Relaxed structures from a DFT study of a neutral Ga atom on Si's site in clean Si(001)-2×1

They can include metastable forms and reference structures, such as a clean host or a free molecule. Learned potentials proposed many of the starting structures, and made any amorphous part.

A slab (GaH32Si223, net moment 1 μB), relaxed in r2SCAN+rVV10 with the first 64 atoms held:
256
Lattice="15.3748 0 0 0 15.3748 0 0 0 32.5" pbc="T T F"
H 1.133 1.922 6
H 2.711 1.922 6
H 4.977 1.922 6
H 6.554 1.922 6
H 8.82 1.922 6
H 10.398 1.922 6
H 12.664 1.922 6
H 14.242 1.922 6
H 1.133 5.766 6
H 2.711 5.766 6
H 4.977 5.766 6
H 6.554 5.766 6
H 8.82 5.766 6
H 10.398 5.766 6
H 12.664 5.766 6
H 14.242 5.766 6
H 1.133 9.609 6
H 2.711 9.609 6
H 4.977 9.609 6
H 6.554 9.609 6
H 8.82 9.609 6
H 10.398 9.609 6
H 12.664 9.609 6
H 14.242 9.609 6
H 1.133 13.453 6
H 2.711 13.453 6
H 4.977 13.453 6
H 6.554 13.453 6
H 8.82 13.453 6
H 10.398 13.453 6
H 12.664 13.453 6
H 14.242 13.453 6
Si 0 1.922 6.968
Si 3.844 1.922 6.968
Si 7.687 1.922 6.968
Si 11.531 1.922 6.968
Si 0 5.766 6.968
Si 3.844 5.766 6.968
Si 7.687 5.766 6.968
Si 11.531 5.766 6.968
Si 0 9.609 6.968
Si 3.844 9.609 6.968
Si 7.687 9.609 6.968
Si 11.531 9.609 6.968
Si 0 13.453 6.968
Si 3.844 13.453 6.968
Si 7.687 13.453 6.968
Si 11.531 13.453 6.968
Si 0 0 8.327
Si 3.844 0 8.327
Si 7.687 0 8.327
Si 11.531 0 8.327
Si 0 3.844 8.327
Si 3.844 3.844 8.327
Si 7.687 3.844 8.327
Si 11.531 3.844 8.327
Si 0 7.687 8.327
Si 3.844 7.687 8.327
Si 7.687 7.687 8.327
Si 11.531 7.687 8.327
Si 0 11.531 8.327
Si 3.844 11.531 8.327
Si 7.687 11.531 8.327
Si 11.531 11.531 8.327
Si 1.922 0 9.681
Si 5.766 0 9.688
Si 9.61 0 9.681
Si 13.453 0 9.688
Si 1.922 3.844 9.68
Si 5.766 3.844 9.688
Si 9.609 3.844 9.681
Si 13.453 3.844 9.688
Si 1.922 7.687 9.68
Si 5.766 7.687 9.688
Si 9.61 7.687 9.68
Si 13.453 7.687 9.688
Si 1.921 11.53 9.68
Si 5.766 11.531 9.688
Si 9.609 11.531 9.68
Si 13.453 11.531 9.688
Si 1.922 1.923 11.035
Si 5.766 1.923 11.049
Si 9.609 1.922 11.036
Si 13.452 1.923 11.05
Si 1.922 5.766 11.036
Si 5.766 5.766 11.05
Si 9.609 5.766 11.036
Si 1.922 9.608 11.035
Si 5.766 9.609 11.048
Si 9.609 9.609 11.035
Si 13.452 9.609 11.049
Si 1.922 13.451 11.036
Si 5.766 13.453 11.05
Si 9.609 13.453 11.035
Si 13.452 5.766 11.05
Si 13.452 13.453 11.05
Si 0.008 1.924 12.4
Si 3.836 1.924 12.401
Si 7.696 1.922 12.402
Si 11.522 1.924 12.402
Si 0.008 5.767 12.402
Si 3.836 5.767 12.402
Si 7.696 5.766 12.402
Si 11.522 5.766 12.403
Si 0.008 9.608 12.4
Si 3.836 9.608 12.399
Si 7.696 9.607 12.401
Si 11.522 9.609 12.401
Si 0.008 13.453 12.401
Si 3.836 13.45 12.402
Si 7.697 13.452 12.402
Si 11.522 13.453 12.402
Si 0.01 0.002 13.758
Si 3.825 0 13.756
Si 7.696 0 13.76
Si 11.513 0.001 13.759
Si 0.015 3.845 13.76
Si 3.837 3.846 13.761
Si 7.705 3.844 13.761
Si 11.521 3.845 13.763
Si 0.008 7.688 13.762
Si 3.83 7.69 13.761
Si 7.697 7.687 13.763
Si 11.513 7.688 13.762
Si 0.016 11.529 13.758
Si 3.839 11.527 13.76
Si 7.706 11.528 13.76
Si 11.521 11.53 13.761
Si 1.918 0.005 15.145
Si 9.604 0.002 15.147
Si 13.448 0.003 15.088
Si 1.926 3.848 15.144
Si 5.773 3.845 15.095
Si 9.612 3.845 15.15
Si 13.457 3.846 15.094
Si 1.919 7.692 15.144
Si 5.762 7.687 15.096
Si 13.446 7.687 15.094
Si 1.927 11.532 15.14
Si 5.775 11.52 15.095
Si 9.613 11.526 15.149
Si 13.457 11.528 15.091
Si 5.757 15.37 15.087
Si 9.605 7.687 15.15
Si 5.762 1.916 16.433
Si 13.448 1.923 16.439
Si 5.77 5.767 16.445
Si 13.448 5.768 16.445
Si 13.45 9.607 16.444
Si 5.763 13.445 16.432
Si 13.456 13.454 16.431
Si 1.919 1.929 16.516
Si 9.606 1.923 16.52
Si 1.923 5.771 16.513
Si 9.609 5.767 16.523
Si 1.925 9.615 16.514
Si 5.78 9.601 16.455
Si 9.611 9.606 16.526
Si 1.923 13.454 16.508
Si 9.608 13.451 16.512
Si 3.883 1.925 17.834
Si 7.638 1.914 17.833
Si 11.568 1.93 17.841
Si 15.33 1.935 17.835
Si 3.883 5.769 17.835
Si 7.65 5.766 17.848
Si 11.567 5.765 17.847
Si 15.336 5.779 17.833
Si 3.888 9.614 17.836
Si 11.57 9.602 17.848
Si 15.338 9.621 17.833
Si 3.882 13.449 17.831
Si 7.643 13.44 17.827
Si 11.574 13.455 17.825
Si 15.339 13.461 17.827
Si 7.662 9.589 17.866
Si 15.342 0.008 19.184
Si 3.872 3.848 19.195
Si 7.596 3.836 19.188
Si 11.542 3.846 19.21
Si 15.28 3.862 19.192
Si 3.932 7.693 19.189
Si 7.688 7.664 19.244
Si 11.607 7.679 19.217
Si 15.348 7.703 19.191
Si 3.884 11.534 19.2
Si 7.614 11.527 19.202
Si 11.575 11.538 19.188
Si 15.296 11.544 19.19
Si 3.922 15.372 19.184
Si 7.643 15.358 19.182
Si 11.609 15.373 19.185
Si 1.95 0.006 20.425
Si 1.882 3.848 20.425
Si 9.548 3.806 20.435
Si 1.958 7.699 20.427
Si 1.894 11.536 20.431
Si 9.598 11.526 20.43
Si 9.627 15.316 20.414
Si 9.669 7.647 20.509
Si 13.484 0.011 20.652
Si 5.732 3.853 20.669
Si 13.413 3.872 20.673
Si 5.793 7.7 20.671
Si 13.493 7.709 20.667
Si 5.743 11.534 20.676
Si 13.429 11.551 20.666
Si 5.787 15.364 20.658
Si 9.61 1.867 21.697
Si 1.915 5.773 21.748
Si 9.624 9.612 21.745
Si 1.914 1.927 21.76
Si 1.928 9.616 21.769
Si 9.62 13.428 21.783
Si 1.922 13.461 21.759
Ga 9.618 5.657 21.928
Si 5.733 1.917 22.046
Si 13.462 1.937 22.043
Si 5.699 5.783 22.073
Si 13.491 5.802 22.085
Si 5.772 9.615 22.081
Si 13.459 9.633 22.066
Si 5.768 13.456 22.082
Si 13.455 13.477 22.067
Si 7.782 1.949 23.235
Si 11.404 1.892 23.213
Si 3.72 1.817 23.311
Si 0.102 2.042 23.308
Si 0.136 5.677 23.305
Si 3.69 5.889 23.309
Si 3.738 9.513 23.32
Si 11.421 9.586 23.295
Si 0.111 9.733 23.312
Si 7.828 9.703 23.279
Si 7.801 13.326 23.328
Si 0.111 13.365 23.303
Si 3.728 13.566 23.309
Si 11.439 13.638 23.33
Si 7.603 5.768 23.459
Si 11.588 6.02 23.476
Si 0.99 0.017 24.045
Si 2.836 3.848 24.044
Si 10.743 3.994 24.026
Si 2.839 11.54 24.047
Si 10.55 11.612 24.042
Si 8.716 15.35 24.042
Si 0.998 7.71 24.052
Si 8.667 7.68 24.091
Si 8.445 3.858 24.438
Si 3.21 0.005 24.77
Si 10.932 0.109 24.755
Si 0.619 3.856 24.765
Si 3.214 7.701 24.779
Si 10.912 7.821 24.828
Si 8.333 11.509 24.773
Si 0.618 11.551 24.766

A slab (GaH32Si223, net moment 1 μB), relaxed in r2SCAN+rVV10 with the first 64 atoms held:
256
Lattice="15.3748 0 0 0 15.3748 0 0 0 32.5" pbc="T T F"
H 1.133 1.922 6
H 2.711 1.922 6
H 4.977 1.922 6
H 6.554 1.922 6
H 8.82 1.922 6
H 10.398 1.922 6
H 12.664 1.922 6
H 14.242 1.922 6
H 1.133 5.766 6
H 2.711 5.766 6
H 4.977 5.766 6
H 6.554 5.766 6
H 8.82 5.766 6
H 10.398 5.766 6
H 12.664 5.766 6
H 14.242 5.766 6
H 1.133 9.609 6
H 2.711 9.609 6
H 4.977 9.609 6
H 6.554 9.609 6
H 8.82 9.609 6
H 10.398 9.609 6
H 12.664 9.609 6
H 14.242 9.609 6
H 1.133 13.453 6
H 2.711 13.453 6
H 4.977 13.453 6
H 6.554 13.453 6
H 8.82 13.453 6
H 10.398 13.453 6
H 12.664 13.453 6
H 14.242 13.453 6
Si 0 1.922 6.968
Si 3.844 1.922 6.968
Si 7.687 1.922 6.968
Si 11.531 1.922 6.968
Si 0 5.766 6.968
Si 3.844 5.766 6.968
Si 7.687 5.766 6.968
Si 11.531 5.766 6.968
Si 0 9.609 6.968
Si 3.844 9.609 6.968
Si 7.687 9.609 6.968
Si 11.531 9.609 6.968
Si 0 13.453 6.968
Si 3.844 13.453 6.968
Si 7.687 13.453 6.968
Si 11.531 13.453 6.968
Si 0 0 8.327
Si 3.844 0 8.327
Si 7.687 0 8.327
Si 11.531 0 8.327
Si 0 3.844 8.327
Si 3.844 3.844 8.327
Si 7.687 3.844 8.327
Si 11.531 3.844 8.327
Si 0 7.687 8.327
Si 3.844 7.687 8.327
Si 7.687 7.687 8.327
Si 11.531 7.687 8.327
Si 0 11.531 8.327
Si 3.844 11.531 8.327
Si 7.687 11.531 8.327
Si 11.531 11.531 8.327
Si 1.921 0.001 9.68
Si 5.766 0 9.688
Si 9.609 0 9.68
Si 13.453 0 9.688
Si 1.922 3.844 9.68
Si 5.766 3.844 9.688
Si 9.61 3.844 9.68
Si 13.453 3.844 9.688
Si 1.922 7.687 9.68
Si 5.766 7.687 9.688
Si 9.609 7.687 9.681
Si 13.453 7.687 9.688
Si 1.922 11.532 9.681
Si 5.766 11.531 9.688
Si 9.609 11.531 9.681
Si 13.453 11.531 9.688
Si 1.921 1.923 11.035
Si 5.766 1.922 11.049
Si 9.609 1.922 11.035
Si 13.452 1.922 11.049
Si 1.922 5.765 11.037
Si 5.766 5.765 11.05
Si 9.609 5.765 11.036
Si 1.922 9.608 11.035
Si 5.766 9.608 11.049
Si 9.609 9.609 11.036
Si 13.452 9.608 11.05
Si 1.922 13.455 11.036
Si 5.766 13.453 11.05
Si 9.609 13.453 11.035
Si 13.452 5.765 11.05
Si 13.452 13.453 11.05
Si 0.008 1.923 12.4
Si 3.836 1.923 12.399
Si 7.696 1.923 12.401
Si 11.522 1.923 12.401
Si 0.008 5.764 12.402
Si 3.837 5.765 12.402
Si 7.696 5.764 12.402
Si 11.522 5.765 12.403
Si 0.009 9.607 12.4
Si 3.836 9.608 12.401
Si 7.696 9.608 12.402
Si 11.522 9.608 12.402
Si 0.008 13.453 12.401
Si 3.836 13.456 12.402
Si 7.696 13.453 12.402
Si 11.522 13.454 12.402
Si 0.016 0.001 13.758
Si 3.839 0.005 13.76
Si 7.706 0.002 13.76
Si 11.521 0.002 13.761
Si 0.008 3.842 13.762
Si 3.829 3.842 13.76
Si 7.697 3.843 13.763
Si 11.513 3.843 13.762
Si 0.015 7.685 13.76
Si 3.837 7.686 13.762
Si 7.705 7.686 13.761
Si 11.521 7.686 13.763
Si 0.009 11.529 13.758
Si 3.825 11.532 13.756
Si 7.696 11.531 13.76
Si 11.513 11.531 13.759
Si 1.927 -0.001 15.14
Si 5.775 0.011 15.095
Si 9.613 0.005 15.149
Si 13.457 0.003 15.091
Si 1.919 3.839 15.144
Si 5.762 3.844 15.096
Si 13.446 3.844 15.094
Si 1.926 7.683 15.144
Si 5.773 7.687 15.095
Si 9.612 7.686 15.15
Si 13.457 7.685 15.094
Si 1.917 11.526 15.145
Si 5.757 11.536 15.087
Si 9.604 11.529 15.147
Si 13.448 11.528 15.088
Si 9.605 3.844 15.15
Si 13.45 1.924 16.444
Si 5.77 5.764 16.445
Si 13.448 5.763 16.445
Si 5.762 9.615 16.433
Si 13.448 9.609 16.439
Si 5.763 13.461 16.433
Si 13.456 13.452 16.431
Si 1.925 1.916 16.514
Si 5.78 1.93 16.454
Si 9.61 1.925 16.526
Si 1.922 5.76 16.513
Si 9.608 5.764 16.522
Si 1.919 9.602 16.516
Si 9.606 9.608 16.52
Si 1.923 13.452 16.508
Si 9.608 13.454 16.512
Si 3.887 1.916 17.836
Si 11.57 1.928 17.848
Si 15.337 1.911 17.833
Si 3.883 5.762 17.835
Si 7.649 5.766 17.848
Si 11.567 5.765 17.847
Si 15.336 5.752 17.833
Si 3.883 9.605 17.834
Si 7.638 9.617 17.833
Si 11.568 9.601 17.841
Si 15.33 9.597 17.835
Si 15.339 13.446 17.827
Si 3.882 13.456 17.83
Si 7.643 13.467 17.828
Si 11.575 13.451 17.825
Si 7.661 1.942 17.866
Si 7.614 0.004 19.202
Si 3.931 3.838 19.19
Si 15.347 3.829 19.192
Si 7.687 3.867 19.244
Si 11.607 3.851 19.216
Si 3.872 7.683 19.195
Si 7.595 7.696 19.188
Si 11.542 7.685 19.21
Si 15.28 7.67 19.192
Si 3.921 11.533 19.184
Si 7.643 11.548 19.183
Si 11.61 11.532 19.185
Si 15.342 11.524 19.184
Si 3.884 15.372 19.199
Si 11.576 15.367 19.188
Si 15.297 15.363 19.19
Si 9.598 0.004 20.429
Si 1.958 3.831 20.428
Si 1.882 7.684 20.425
Si 9.548 7.725 20.435
Si 1.95 11.526 20.425
Si 9.628 11.589 20.414
Si 1.894 15.371 20.431
Si 9.669 3.883 20.508
Si 5.793 3.832 20.672
Si 13.493 3.822 20.667
Si 5.732 7.678 20.67
Si 13.412 7.658 20.673
Si 5.786 11.542 20.658
Si 13.484 11.521 20.653
Si 5.742 15.371 20.676
Si 13.429 15.355 20.665
Si 9.625 1.918 21.744
Si 1.914 5.759 21.747
Si 9.61 9.663 21.697
Si 1.928 1.915 21.77
Si 1.914 9.605 21.761
Si 1.923 13.446 21.759
Si 9.62 13.478 21.782
Ga 9.617 5.873 21.926
Si 5.732 9.614 22.047
Si 13.462 9.594 22.042
Si 5.772 1.917 22.081
Si 13.459 1.898 22.067
Si 5.699 5.748 22.074
Si 13.49 5.729 22.083
Si 5.767 13.449 22.081
Si 13.456 13.43 22.068
Si 7.782 9.581 23.235
Si 11.405 9.639 23.213
Si 0.111 1.795 23.313
Si 7.83 1.827 23.276
Si 11.422 1.945 23.296
Si 3.738 2.021 23.323
Si 3.689 5.646 23.31
Si 0.134 5.854 23.303
Si 0.102 9.489 23.308
Si 3.719 9.717 23.312
Si 3.728 13.341 23.311
Si 11.44 13.271 23.33
Si 0.112 13.542 23.303
Si 7.801 13.577 23.327
Si 11.588 5.51 23.475
Si 7.604 5.761 23.46
Si 10.744 7.537 24.025
Si 2.834 7.686 24.044
Si 0.989 11.514 24.045
Si 8.716 11.554 24.042
Si 10.546 15.295 24.044
Si 0.995 3.82 24.051
Si 8.669 3.85 24.092
Si 2.843 15.369 24.051
Si 8.446 7.672 24.438
Si 8.326 0.021 24.77
Si 10.914 3.71 24.83
Si 3.21 3.834 24.779
Si 0.617 7.675 24.764
Si 10.933 11.423 24.753
Si 3.209 11.528 24.773
Si 0.62 15.354 24.768

A slab (GaH32Si223, net moment 1 μB), relaxed in r2SCAN+rVV10 with the first 64 atoms held:
256
Lattice="15.3748 0 0 0 15.3748 0 0 0 32.5" pbc="T T F"
H 1.133 1.922 6
H 2.711 1.922 6
H 4.977 1.922 6
H 6.554 1.922 6
H 8.82 1.922 6
H 10.398 1.922 6
H 12.664 1.922 6
H 14.242 1.922 6
H 1.133 5.766 6
H 2.711 5.766 6
H 4.977 5.766 6
H 6.554 5.766 6
H 8.82 5.766 6
H 10.398 5.766 6
H 12.664 5.766 6
H 14.242 5.766 6
H 1.133 9.609 6
H 2.711 9.609 6
H 4.977 9.609 6
H 6.554 9.609 6
H 8.82 9.609 6
H 10.398 9.609 6
H 12.664 9.609 6
H 14.242 9.609 6
H 1.133 13.453 6
H 2.711 13.453 6
H 4.977 13.453 6
H 6.554 13.453 6
H 8.82 13.453 6
H 10.398 13.453 6
H 12.664 13.453 6
H 14.242 13.453 6
Si 0 1.922 6.968
Si 3.844 1.922 6.968
Si 7.687 1.922 6.968
Si 11.531 1.922 6.968
Si 0 5.766 6.968
Si 3.844 5.766 6.968
Si 7.687 5.766 6.968
Si 11.531 5.766 6.968
Si 0 9.609 6.968
Si 3.844 9.609 6.968
Si 7.687 9.609 6.968
Si 11.531 9.609 6.968
Si 0 13.453 6.968
Si 3.844 13.453 6.968
Si 7.687 13.453 6.968
Si 11.531 13.453 6.968
Si 0 0 8.327
Si 3.844 0 8.327
Si 7.687 0 8.327
Si 11.531 0 8.327
Si 0 3.844 8.327
Si 3.844 3.844 8.327
Si 7.687 3.844 8.327
Si 11.531 3.844 8.327
Si 0 7.687 8.327
Si 3.844 7.687 8.327
Si 7.687 7.687 8.327
Si 11.531 7.687 8.327
Si 0 11.531 8.327
Si 3.844 11.531 8.327
Si 7.687 11.531 8.327
Si 11.531 11.531 8.327
Si 1.922 0 9.681
Si 5.766 0 9.688
Si 9.609 0 9.681
Si 13.453 0 9.685
Si 1.922 3.844 9.682
Si 5.766 3.844 9.688
Si 9.609 3.844 9.681
Si 13.453 3.844 9.688
Si 1.922 7.688 9.681
Si 5.766 7.687 9.688
Si 9.609 7.687 9.681
Si 13.453 7.687 9.687
Si 1.922 11.531 9.681
Si 5.766 11.531 9.688
Si 9.609 11.531 9.681
Si 13.453 11.531 9.688
Si 1.922 1.921 11.037
Si 5.766 1.921 11.049
Si 9.608 1.922 11.036
Si 13.453 1.919 11.046
Si 1.923 5.766 11.037
Si 9.609 5.766 11.036
Si 13.453 5.766 11.049
Si 1.923 9.61 11.037
Si 5.766 9.609 11.05
Si 9.609 9.609 11.036
Si 13.453 9.609 11.048
Si 1.923 13.453 11.038
Si 5.766 13.453 11.049
Si 9.608 13.453 11.036
Si 13.452 13.456 11.046
Si 5.766 5.766 11.05
Si 0.006 1.919 12.399
Si 3.837 1.923 12.403
Si 7.695 1.922 12.402
Si 11.524 1.92 12.399
Si 0.007 5.766 12.401
Si 3.837 5.767 12.403
Si 7.695 5.766 12.403
Si 11.523 5.766 12.401
Si 0.007 9.609 12.401
Si 3.838 9.609 12.403
Si 7.695 9.608 12.402
Si 11.523 9.61 12.4
Si 0.005 13.455 12.399
Si 3.838 13.452 12.403
Si 7.695 13.453 12.402
Si 11.524 13.455 12.399
Si 0.008 -0.001 13.763
Si 3.829 0 13.762
Si 7.695 -0.001 13.763
Si 11.513 0 13.761
Si 0.014 3.84 13.755
Si 3.838 3.844 13.762
Si 7.703 3.843 13.761
Si 11.525 3.841 13.756
Si 0.009 7.688 13.762
Si 3.83 7.688 13.763
Si 7.695 7.687 13.764
Si 11.514 7.688 13.76
Si 0.011 11.534 13.755
Si 3.839 11.531 13.763
Si 7.702 11.53 13.761
Si 11.524 11.534 13.756
Si 1.919 0 15.147
Si 5.761 -0.001 15.098
Si 9.603 0 15.149
Si 13.445 -0.001 15.094
Si 1.923 3.842 15.138
Si 5.773 3.849 15.099
Si 9.618 3.841 15.139
Si 13.458 3.845 15.093
Si 1.918 7.689 15.145
Si 5.762 7.688 15.1
Si 9.606 7.688 15.147
Si 13.446 7.689 15.094
Si 1.922 11.534 15.134
Si 5.775 11.525 15.101
Si 9.617 11.534 15.138
Si 13.455 11.529 15.094
Si 5.765 1.924 16.444
Si 13.453 1.923 16.44
Si 13.455 5.767 16.443
Si 13.451 9.608 16.447
Si 5.765 13.45 16.446
Si 13.449 13.451 16.443
Si 1.925 1.924 16.513
Si 9.605 1.924 16.517
Si 1.923 5.759 16.506
Si 5.767 5.768 16.452
Si 9.612 5.758 16.508
Si 1.921 9.62 16.504
Si 5.767 9.605 16.457
Si 9.609 9.617 16.509
Si 1.925 13.449 16.511
Si 9.603 13.45 16.517
Si 3.884 1.927 17.842
Si 7.647 1.927 17.846
Si 11.567 1.925 17.835
Si 15.338 1.925 17.833
Si 3.871 5.779 17.834
Si 7.665 5.777 17.836
Si 11.569 5.77 17.836
Si 15.341 5.773 17.834
Si 3.868 9.603 17.834
Si 7.666 9.598 17.842
Si 11.563 9.607 17.84
Si 15.341 9.609 17.833
Si 3.881 13.442 17.841
Si 7.646 13.446 17.847
Si 11.561 13.447 17.839
Si 15.339 13.447 17.83
Si 7.644 0.001 19.202
Si 11.609 0.001 19.19
Si 11.567 3.848 19.196
Si 15.299 3.849 19.189
Si 3.881 3.855 19.195
Si 7.596 3.855 19.2
Si 3.918 7.693 19.186
Si 7.667 7.681 19.201
Si 11.622 7.686 19.206
Si 15.352 7.693 19.2
Si 3.88 11.521 19.205
Si 7.589 11.52 19.204
Si 11.556 11.527 19.206
Si 15.296 11.529 19.193
Si 3.921 15.37 19.189
Si 15.349 15.371 19.181
Si 9.577 3.845 20.432
Si 1.896 3.851 20.433
Si 1.962 7.692 20.43
Si 9.648 7.688 20.434
Si 1.891 11.526 20.439
Si 9.563 11.522 20.44
Si 1.95 15.372 20.432
Si 9.635 15.366 20.436
Si 13.489 15.366 20.645
Si 5.731 3.848 20.686
Si 13.43 3.847 20.662
Ga 5.796 7.708 20.69
Si 13.496 7.7 20.657
Si 5.729 11.53 20.699
Si 13.425 11.53 20.665
Si 5.781 15.365 20.673
Si 1.916 1.924 21.755
Si 9.622 1.929 21.765
Si 1.931 5.77 21.771
Si 9.609 5.75 21.786
Si 1.935 9.608 21.78
Si 9.595 9.601 21.788
Si 9.603 13.448 21.776
Si 1.917 13.452 21.765
Si 13.481 1.909 22.04
Si 5.719 1.914 22.051
Si 5.719 5.755 22.088
Si 13.487 5.78 22.053
Si 5.76 9.637 22.121
Si 13.468 9.612 22.071
Si 5.75 13.456 22.081
Si 13.461 13.456 22.059
Si 3.705 1.82 23.319
Si 11.465 1.784 23.282
Si 0.113 2.025 23.304
Si 7.756 1.951 23.274
Si 0.123 5.66 23.314
Si 7.736 5.748 23.3
Si 11.47 5.907 23.301
Si 11.435 9.522 23.309
Si 0.116 9.723 23.32
Si 0.105 13.348 23.311
Si 7.786 13.337 23.329
Si 3.716 13.553 23.323
Si 11.433 13.555 23.298
Si 3.724 5.858 23.351
Si 3.738 9.533 23.353
Si 7.779 9.769 23.356
Si 8.707 15.342 24.045
Si 0.989 15.373 24.048
Si 2.813 3.844 24.076
Si 10.749 3.844 24.05
Si 0.99 7.693 24.064
Si 8.683 7.747 24.056
Si 2.817 11.537 24.088
Si 10.553 11.542 24.065
Si 8.469 3.849 24.448
Si 3.205 0 24.774
Si 0.587 3.835 24.777
Si 3.205 7.695 24.778
Si 10.911 7.706 24.75
Si 0.589 11.543 24.785
Si 8.344 11.556 24.814
Si 10.929 15.368 24.761
